Relaxed structures: I41/amd Sn(100) on Ibam Ba2ZnAs2(010)

5 cells of Sn(100) on 2 of Ba2ZnAs2(010), with [01-1] along [001]; the film is strained by +1.9% and −5.0% in the plane and +1.2% along its normal. The learned potential PET-MAD placed the film on the substrate, for up to three pairs of terminations. DFT then relaxed up to 6 Å on each side of the interface, with the rest of the substrate held and the rest of the film rigid, and the same atoms of each slab alone.

The interface (As32Ba32Sn40Zn16), relaxed in r2SCAN+rVV10:
120
Lattice="6.543 0 0 0 13.7614 0 0 0 50.4" pbc="T T F"
Ba 3.272 1.462 7.415
Ba 6.541 5.43 7.413
Ba 3.272 8.343 7.415
Ba 6.541 12.31 7.413
As 0 2.061 7.864
As 3.267 4.833 7.863
As 0 8.942 7.864
As 3.267 11.714 7.863
Zn 1.639 3.448 9.309
Zn 4.907 3.45 9.31
Zn 1.639 10.329 9.309
Zn 4.907 10.33 9.31
As 3.272 2.05 10.695
As 0 4.838 10.696
As 3.272 8.931 10.695
As 0 11.719 10.696
Ba 0 1.338 11.152
Ba 3.27 5.554 11.154
Ba 0 8.219 11.152
Ba 3.27 12.435 11.154
Ba 3.272 2.097 14.098
Ba 0 4.784 14.098
Ba 3.272 8.978 14.098
Ba 0 11.664 14.098
As 0 1.385 14.521
As 3.272 5.495 14.521
As 0 8.266 14.521
As 3.272 12.376 14.521
Zn 1.636 0 15.967
Zn 4.907 0 15.967
Zn 1.636 6.881 15.967
Zn 4.907 6.881 15.967
As 3.272 1.385 17.412
As 0 5.495 17.412
As 3.272 8.266 17.412
As 0 12.376 17.412
Ba 0 2.097 17.836
Ba 3.272 4.784 17.836
Ba 0 8.978 17.836
Ba 3.272 11.664 17.836
Ba 3.272 1.343 20.817
Ba 0 5.537 20.817
Ba 3.272 8.224 20.817
Ba 0 12.418 20.817
As 0 2.055 21.24
As 3.272 4.826 21.24
As 0 8.936 21.24
As 3.272 11.706 21.24
Zn 1.636 3.44 22.685
Zn 4.907 3.44 22.685
Zn 1.636 10.321 22.685
Zn 4.907 10.321 22.685
As 3.272 2.055 24.131
As 0 4.826 24.131
As 3.272 8.936 24.131
As 0 11.706 24.131
Ba 0 1.343 24.554
Ba 3.272 5.537 24.554
Ba 0 8.224 24.554
Ba 3.272 12.418 24.554
Ba 3.262 2.112 27.498
Ba 6.535 4.774 27.52
Ba 3.264 8.972 27.523
Ba 6.536 11.635 27.493
As 6.533 1.396 27.937
As 3.262 12.35 27.934
As 3.262 5.48 27.964
As 6.535 8.265 27.966
Zn 1.626 13.753 29.338
Zn 4.897 13.751 29.336
Zn 1.627 6.872 29.394
Zn 4.897 6.87 29.389
As 3.251 1.386 30.734
As -0.001 12.348 30.725
As 6.54 5.478 30.796
As 3.255 8.255 30.804
Ba 6.515 2.057 31.339
Ba 3.276 11.678 31.329
Ba 3.288 4.783 31.357
Ba 6.507 8.952 31.361
Sn 3.513 0.835 33.465
Sn 6.265 12.873 33.452
Sn 6.266 6 33.57
Sn 3.509 7.709 33.583
Sn 4.877 3.366 34.388
Sn 4.899 10.346 34.373
Sn 0.963 1.882 34.687
Sn 2.243 4.853 34.671
Sn 0.975 8.834 34.682
Sn 2.259 11.807 34.678
Sn 4.297 2.15 37.12
Sn 5.444 11.516 37.104
Sn 0.211 0.452 37.168
Sn 5.602 4.914 37.211
Sn 2.873 6.076 37.229
Sn 0.324 7.597 37.234
Sn 4.137 8.755 37.226
Sn 2.986 13.217 37.175
Sn 1.562 3.304 37.358
Sn 1.641 10.374 37.361
Sn 3.463 0.439 40.213
Sn 1.061 2.234 40.204
Sn 4.772 3.191 40.213
Sn 2.37 4.987 40.204
Sn 6.08 5.943 40.213
Sn 3.678 7.739 40.204
Sn 0.846 8.695 40.213
Sn 4.987 10.491 40.204
Sn 2.155 11.448 40.213
Sn 6.295 13.243 40.204
Sn 0.215 0.488 43.035
Sn 4.3 2.176 43.047
Sn 1.523 3.24 43.035
Sn 5.608 4.928 43.047
Sn 2.832 5.992 43.035
Sn 0.374 7.681 43.047
Sn 4.14 8.745 43.035
Sn 1.682 10.433 43.047
Sn 5.449 11.497 43.035
Sn 2.991 13.185 43.047

The strained slab of I41/amd Sn(100) alone (Sn40), relaxed in r2SCAN+rVV10:
40
Lattice="6.543 0 0 0 13.7614 0 0 0 22.4" pbc="T T F"
Sn 3.533 0.584 6.911
Sn 0.979 2.084 6.884
Sn 4.841 3.337 6.911
Sn 2.288 4.836 6.884
Sn 6.15 6.089 6.911
Sn 3.596 7.589 6.884
Sn 0.916 8.841 6.911
Sn 4.905 10.341 6.884
Sn 2.224 11.594 6.911
Sn 6.213 13.093 6.884
Sn 0.216 0.498 9.683
Sn 4.284 2.155 9.702
Sn 1.525 3.251 9.683
Sn 5.592 4.908 9.702
Sn 2.834 6.003 9.683
Sn 0.358 7.66 9.702
Sn 4.142 8.755 9.683
Sn 1.666 10.412 9.702
Sn 5.451 11.508 9.683
Sn 2.975 13.165 9.702
Sn 3.449 0.423 12.683
Sn 1.047 2.218 12.673
Sn 4.758 3.175 12.683
Sn 2.356 4.971 12.673
Sn 6.067 5.927 12.683
Sn 3.664 7.723 12.673
Sn 0.832 8.68 12.683
Sn 4.973 10.475 12.673
Sn 2.141 11.432 12.683
Sn 6.282 13.227 12.673
Sn 0.201 0.472 15.505
Sn 4.286 2.16 15.516
Sn 1.51 3.224 15.505
Sn 5.594 4.912 15.516
Sn 2.818 5.976 15.505
Sn 0.36 7.665 15.516
Sn 4.127 8.729 15.505
Sn 1.669 10.417 15.516
Sn 5.435 11.481 15.505
Sn 2.977 13.169 15.516
